Relaxed structures: Fm-3m CaF2(110) on P-31m SrSb2O6(11-20)

5 cells of CaF2(110) on 2 of SrSb2O6(11-20), with [001] along [0001]; the film is strained by −1.5% and −4.6% in the plane and +3.1% along its normal. The learned potential PET-MAD placed the film on the substrate, for up to three pairs of terminations. DFT then relaxed up to 6 Å on each side of the interface, with the rest of the substrate held and the rest of the film rigid, and the same atoms of each slab alone.

The strained slab of Fm-3m CaF2(110) alone (50 Ca and 100 F atoms), relaxed in r2SCAN+rVV10:
150
Lattice="5.3474 0 0 0 18.3115 0 0 0 32" pbc="T T F"
F 2.143 0.504 7.094
F 4.769 0.504 7.094
F 2.143 4.166 7.094
F 4.77 4.166 7.094
F 2.143 7.829 7.094
F 4.77 7.829 7.094
F 2.143 11.491 7.094
F 4.77 11.491 7.094
F 2.143 15.153 7.094
F 4.77 15.153 7.094
Ca 3.456 2.335 7.271
Ca 3.456 5.998 7.271
Ca 3.456 9.66 7.271
Ca 3.456 13.322 7.271
Ca 3.456 16.985 7.271
Ca 0.782 0.505 9.013
Ca 0.782 4.167 9.013
Ca 0.782 7.829 9.013
Ca 0.782 11.492 9.013
Ca 0.782 15.154 9.013
F 2.146 2.336 9.111
F 4.765 2.336 9.112
F 2.146 5.998 9.111
F 4.766 5.998 9.112
F 2.146 9.66 9.111
F 4.765 9.66 9.112
F 2.146 13.322 9.111
F 4.765 13.322 9.112
F 2.146 16.985 9.111
F 4.765 16.985 9.112
F 2.083 0.505 11.053
F 4.828 0.505 11.053
Ca 3.455 2.337 11.085
F 2.083 4.168 11.053
F 4.828 4.168 11.053
Ca 3.456 5.999 11.085
F 2.083 7.83 11.053
F 4.828 7.83 11.053
Ca 3.455 9.661 11.085
F 2.083 11.492 11.053
F 4.828 11.492 11.053
Ca 3.456 13.324 11.085
F 2.083 15.155 11.053
F 4.828 15.155 11.053
Ca 3.456 16.986 11.085
Ca 0.782 0.507 13.034
F 2.152 2.338 13.033
F 4.758 2.337 13.033
Ca 0.782 4.169 13.034
F 2.152 6 13.033
F 4.758 6 13.033
Ca 0.782 7.831 13.034
F 2.152 9.662 13.033
F 4.758 9.662 13.033
Ca 0.782 11.494 13.034
F 2.152 13.325 13.033
F 4.758 13.324 13.033
Ca 0.782 15.156 13.034
F 2.152 16.987 13.033
F 4.758 16.986 13.033
F 2.084 0.506 15.011
F 4.826 0.507 15.01
Ca 3.455 2.338 15.011
F 2.084 4.168 15.011
F 4.826 4.169 15.01
Ca 3.455 6 15.011
F 2.084 7.831 15.011
F 4.826 7.831 15.01
Ca 3.455 9.663 15.011
F 2.084 11.493 15.011
F 4.826 11.494 15.01
Ca 3.455 13.325 15.011
F 2.084 15.155 15.011
F 4.826 15.156 15.01
Ca 3.455 16.987 15.011
Ca 0.782 0.507 16.988
F 2.152 2.338 16.988
F 4.758 2.337 16.988
Ca 0.782 4.169 16.988
F 2.152 6 16.988
F 4.758 6 16.988
Ca 0.782 7.831 16.988
F 2.152 9.662 16.988
F 4.758 9.662 16.988
Ca 0.782 11.494 16.988
F 2.152 13.325 16.988
F 4.758 13.324 16.988
Ca 0.782 15.156 16.988
F 2.152 16.987 16.988
F 4.758 16.986 16.988
F 2.084 0.506 18.965
F 4.826 0.507 18.965
Ca 3.455 2.338 18.966
F 2.084 4.168 18.965
F 4.826 4.169 18.965
Ca 3.455 6 18.966
F 2.084 7.831 18.965
F 4.826 7.831 18.965
Ca 3.455 9.663 18.966
F 2.084 11.493 18.965
F 4.826 11.494 18.965
Ca 3.455 13.325 18.966
F 2.084 15.155 18.965
F 4.826 15.156 18.965
Ca 3.455 16.987 18.966
Ca 0.782 0.506 20.921
Ca 0.782 4.168 20.921
Ca 0.782 7.83 20.921
Ca 0.782 11.493 20.921
Ca 0.782 15.155 20.921
F 2.156 2.336 20.951
F 4.756 2.337 20.951
F 2.156 5.999 20.951
F 4.756 5.999 20.951
F 2.156 9.661 20.951
F 4.756 9.661 20.951
F 2.156 13.323 20.951
F 4.756 13.323 20.951
F 2.156 16.986 20.951
F 4.756 16.986 20.951
F 2.088 0.505 22.896
F 4.82 0.504 22.898
F 2.088 4.167 22.896
F 4.82 4.167 22.898
F 2.088 7.829 22.896
F 4.82 7.829 22.898
F 2.088 11.492 22.896
F 4.82 11.491 22.898
F 2.088 15.154 22.896
F 4.82 15.153 22.898
Ca 3.455 2.336 22.999
Ca 3.455 5.998 22.999
Ca 3.455 9.66 22.999
Ca 3.455 13.323 22.999
Ca 3.455 16.985 22.999
Ca 0.782 0.504 24.733
Ca 0.782 4.166 24.733
Ca 0.782 7.829 24.733
Ca 0.782 11.491 24.733
Ca 0.782 15.153 24.733
F 2.092 2.335 24.924
F 4.82 2.334 24.93
F 2.092 5.998 24.924
F 4.82 5.997 24.93
F 2.092 9.66 24.924
F 4.82 9.659 24.93
F 2.092 13.322 24.924
F 4.82 13.321 24.93
F 2.092 16.985 24.924
F 4.82 16.984 24.93
